Relaxed structures from a DFT study of AlH adsorbed on Mo(110)

They can include metastable forms and reference structures, such as a clean host or a free molecule. Learned potentials proposed many of the starting structures, and made any amorphous part.

A slab (AlHMo64), relaxed in rev-vdW-DF2 with the first 32 atoms held:
66
Lattice="10.9074 0 0 -3.6358 10.2836 0 0 0 22.5" pbc="T T F"
Mo 0 0 6
Mo 2.727 0 6
Mo 5.454 0 6
Mo 8.181 0 6
Mo -0.909 2.571 6
Mo 1.818 2.571 6
Mo 4.545 2.571 6
Mo 7.272 2.571 6
Mo -1.818 5.142 6
Mo 0.909 5.142 6
Mo 3.636 5.142 6
Mo 6.363 5.142 6
Mo -2.727 7.713 6
Mo 0 7.713 6
Mo 2.727 7.713 6
Mo 5.454 7.713 6
Mo 0.909 1.285 8.226
Mo 3.636 1.285 8.226
Mo 6.363 1.285 8.226
Mo 9.089 1.285 8.226
Mo 0 3.856 8.226
Mo 2.727 3.856 8.226
Mo 5.454 3.856 8.226
Mo 8.181 3.856 8.226
Mo -0.909 6.427 8.226
Mo 1.818 6.427 8.226
Mo 4.545 6.427 8.226
Mo 7.272 6.427 8.226
Mo -1.818 8.998 8.226
Mo 0.909 8.998 8.226
Mo 3.636 8.998 8.226
Mo 6.363 8.998 8.226
Mo 4.539 2.55 10.445
Mo -2.709 7.725 10.445
Mo 2.728 -0.001 10.465
Mo 8.178 0 10.46
Mo 10.902 0.003 10.473
Mo 1.813 2.575 10.473
Mo 7.273 2.571 10.462
Mo 9.987 2.579 10.476
Mo -1.817 5.141 10.462
Mo 0.908 5.144 10.46
Mo 3.628 5.13 10.457
Mo 6.354 5.148 10.456
Mo 0.007 7.71 10.463
Mo 2.739 7.704 10.476
Mo 5.462 7.724 10.457
Mo 1.823 10.278 10.463
Mo 0.924 1.275 12.613
Mo 3.63 1.288 12.594
Mo 6.381 1.256 12.609
Mo 9.079 1.307 12.605
Mo 5.432 3.791 12.567
Mo -0.024 3.86 12.605
Mo 2.704 3.866 12.605
Mo -0.875 6.419 12.609
Mo 1.8 6.426 12.619
Mo 7.327 6.47 12.566
Mo -1.822 9.003 12.595
Mo 0.9 9.005 12.6
Mo 3.631 9.015 12.619
Mo 6.347 9.016 12.605
Mo 8.16 3.871 12.671
Mo 4.502 6.458 12.709
H 4.537 6.437 14.548
Al 6.063 5.354 14.553

A slab (AlHMo64), relaxed in rev-vdW-DF2 with the first 32 atoms held:
66
Lattice="10.9074 0 0 -3.6358 10.2836 0 0 0 22.5" pbc="T T F"
Mo 0 0 6
Mo 2.727 0 6
Mo 5.454 0 6
Mo 8.181 0 6
Mo -0.909 2.571 6
Mo 1.818 2.571 6
Mo 4.545 2.571 6
Mo 7.272 2.571 6
Mo -1.818 5.142 6
Mo 0.909 5.142 6
Mo 3.636 5.142 6
Mo 6.363 5.142 6
Mo -2.727 7.713 6
Mo 0 7.713 6
Mo 2.727 7.713 6
Mo 5.454 7.713 6
Mo 0.909 1.285 8.226
Mo 3.636 1.285 8.226
Mo 6.363 1.285 8.226
Mo 9.089 1.285 8.226
Mo 0 3.856 8.226
Mo 2.727 3.856 8.226
Mo 5.454 3.856 8.226
Mo 8.181 3.856 8.226
Mo -0.909 6.427 8.226
Mo 1.818 6.427 8.226
Mo 4.545 6.427 8.226
Mo 7.272 6.427 8.226
Mo -1.818 8.998 8.226
Mo 0.909 8.998 8.226
Mo 3.636 8.998 8.226
Mo 6.363 8.998 8.226
Mo 8.185 0.005 10.439
Mo 0.003 0.001 10.466
Mo 2.73 0 10.455
Mo -0.901 2.582 10.451
Mo 1.823 2.568 10.465
Mo 4.553 2.565 10.462
Mo 7.272 2.574 10.466
Mo 0.909 5.141 10.471
Mo 3.641 5.135 10.467
Mo 6.362 5.145 10.455
Mo 9.085 5.146 10.465
Mo -0.008 7.715 10.467
Mo 2.717 7.698 10.452
Mo 5.447 7.714 10.464
Mo 8.172 7.719 10.462
Mo 1.822 10.278 10.464
Mo 0.935 1.275 12.601
Mo 3.649 1.285 12.605
Mo 6.362 1.31 12.629
Mo 9.116 1.324 12.612
Mo 0.001 3.857 12.596
Mo 2.725 3.853 12.601
Mo 5.455 3.859 12.608
Mo 8.162 3.878 12.602
Mo -0.912 6.425 12.601
Mo 1.805 6.409 12.591
Mo 4.559 6.393 12.6
Mo 7.267 6.439 12.605
Mo 3.596 8.941 12.638
Mo -1.816 9 12.607
Mo 0.871 9 12.6
Mo 6.384 9.005 12.63
H 3.51 8.85 14.502
Al 8.185 0.015 14.593

A slab (AlHMo64), relaxed in rev-vdW-DF2 with the first 32 atoms held:
66
Lattice="10.9074 0 0 -3.6358 10.2836 0 0 0 22.5" pbc="T T F"
Mo 0 0 6
Mo 2.727 0 6
Mo 5.454 0 6
Mo 8.181 0 6
Mo -0.909 2.571 6
Mo 1.818 2.571 6
Mo 4.545 2.571 6
Mo 7.272 2.571 6
Mo -1.818 5.142 6
Mo 0.909 5.142 6
Mo 3.636 5.142 6
Mo 6.363 5.142 6
Mo -2.727 7.713 6
Mo 0 7.713 6
Mo 2.727 7.713 6
Mo 5.454 7.713 6
Mo 0.909 1.285 8.226
Mo 3.636 1.285 8.226
Mo 6.363 1.285 8.226
Mo 9.089 1.285 8.226
Mo 0 3.856 8.226
Mo 2.727 3.856 8.226
Mo 5.454 3.856 8.226
Mo 8.181 3.856 8.226
Mo -0.909 6.427 8.226
Mo 1.818 6.427 8.226
Mo 4.545 6.427 8.226
Mo 7.272 6.427 8.226
Mo -1.818 8.998 8.226
Mo 0.909 8.998 8.226
Mo 3.636 8.998 8.226
Mo 6.363 8.998 8.226
Mo 2.736 7.725 10.447
Mo 5.451 0.004 10.466
Mo 8.182 0.002 10.467
Mo 1.818 2.567 10.463
Mo 4.536 2.577 10.471
Mo 7.265 2.574 10.465
Mo 9.993 2.562 10.456
Mo 0.904 5.138 10.46
Mo 3.642 5.139 10.465
Mo 6.361 5.142 10.456
Mo 9.083 5.141 10.466
Mo -2.718 7.707 10.463
Mo -0.001 7.723 10.458
Mo 5.46 7.709 10.466
Mo -3.631 10.271 10.46
Mo -0.907 10.281 10.454
Mo 0.936 1.241 12.606
Mo 3.655 1.276 12.601
Mo 6.375 1.276 12.612
Mo 9.071 1.294 12.596
Mo -0.045 3.817 12.624
Mo 5.44 3.854 12.609
Mo 8.154 3.865 12.606
Mo -0.934 6.435 12.648
Mo 4.577 6.411 12.61
Mo 7.263 6.426 12.608
Mo 1.864 6.489 12.573
Mo -1.809 8.992 12.613
Mo 0.892 9.017 12.612
Mo 3.643 9 12.593
Mo 6.368 9.011 12.598
Mo 2.728 3.864 12.68
H 1.249 2.89 13.706
Al 0.806 5.33 14.574

A slab (AlHMo64), relaxed in rev-vdW-DF2 with the first 32 atoms held:
66
Lattice="10.9074 0 0 -3.6358 10.2836 0 0 0 22.5" pbc="T T F"
Mo 0 0 6
Mo 2.727 0 6
Mo 5.454 0 6
Mo 8.181 0 6
Mo -0.909 2.571 6
Mo 1.818 2.571 6
Mo 4.545 2.571 6
Mo 7.272 2.571 6
Mo -1.818 5.142 6
Mo 0.909 5.142 6
Mo 3.636 5.142 6
Mo 6.363 5.142 6
Mo -2.727 7.713 6
Mo 0 7.713 6
Mo 2.727 7.713 6
Mo 5.454 7.713 6
Mo 0.909 1.285 8.226
Mo 3.636 1.285 8.226
Mo 6.363 1.285 8.226
Mo 9.089 1.285 8.226
Mo 0 3.856 8.226
Mo 2.727 3.856 8.226
Mo 5.454 3.856 8.226
Mo 8.181 3.856 8.226
Mo -0.909 6.427 8.226
Mo 1.818 6.427 8.226
Mo 4.545 6.427 8.226
Mo 7.272 6.427 8.226
Mo -1.818 8.998 8.226
Mo 0.909 8.998 8.226
Mo 3.636 8.998 8.226
Mo 6.363 8.998 8.226
Mo 7.281 2.584 10.44
Mo -0.01 7.699 10.44
Mo 0 0 10.461
Mo 2.72 0 10.461
Mo 5.454 0 10.452
Mo 8.187 0 10.461
Mo -0.904 2.57 10.465
Mo 1.824 2.566 10.472
Mo 4.542 2.577 10.461
Mo -1.818 5.142 10.459
Mo 0.911 5.138 10.465
Mo 3.636 5.142 10.461
Mo 6.361 5.146 10.465
Mo 2.729 7.707 10.461
Mo 5.447 7.717 10.472
Mo 8.176 7.713 10.465
Mo 0.915 1.286 12.602
Mo 6.387 1.32 12.586
Mo 9.1 1.268 12.61
Mo 8.175 3.848 12.591
Mo -0.012 3.865 12.604
Mo 2.729 3.85 12.602
Mo 5.434 3.861 12.61
Mo -0.903 6.436 12.591
Mo 1.838 6.423 12.61
Mo 4.543 6.434 12.602
Mo 7.283 6.419 12.604
Mo -1.829 9.015 12.61
Mo 0.885 8.964 12.586
Mo 6.356 8.998 12.602
Mo 3.658 1.27 12.656
Mo 3.613 9.014 12.656
Al 5.454 0 14.679
H 5.454 0 16.274
